Relaxed structures from a DFT study of gaseous CF4; name: carbon tetrafluoride

They can include metastable forms and fragments. An ion may have rearranged or come apart. Learned potentials proposed many of the starting structures.

The neutral form of CF4 (1 C and 4 F atoms, singlet), relaxed in ωB97X-D3(BJ):
5
pbc="F F F"
C 0 0 0
F 0.032 0.921 0.951
F -0.32 -1.171 0.53
F -0.903 0.335 -0.909
F 1.191 -0.085 -0.572

The cation of CF4 (1 C and 4 F atoms, charge +1, doublet), relaxed in ωB97X-D3(BJ):
5
pbc="F F F"
C 0.343 -0.15 0.328
F 0.148 0.867 1.003
F -0.287 -1.184 0.573
F -1.416 0.615 -1.351
F 1.212 -0.149 -0.552
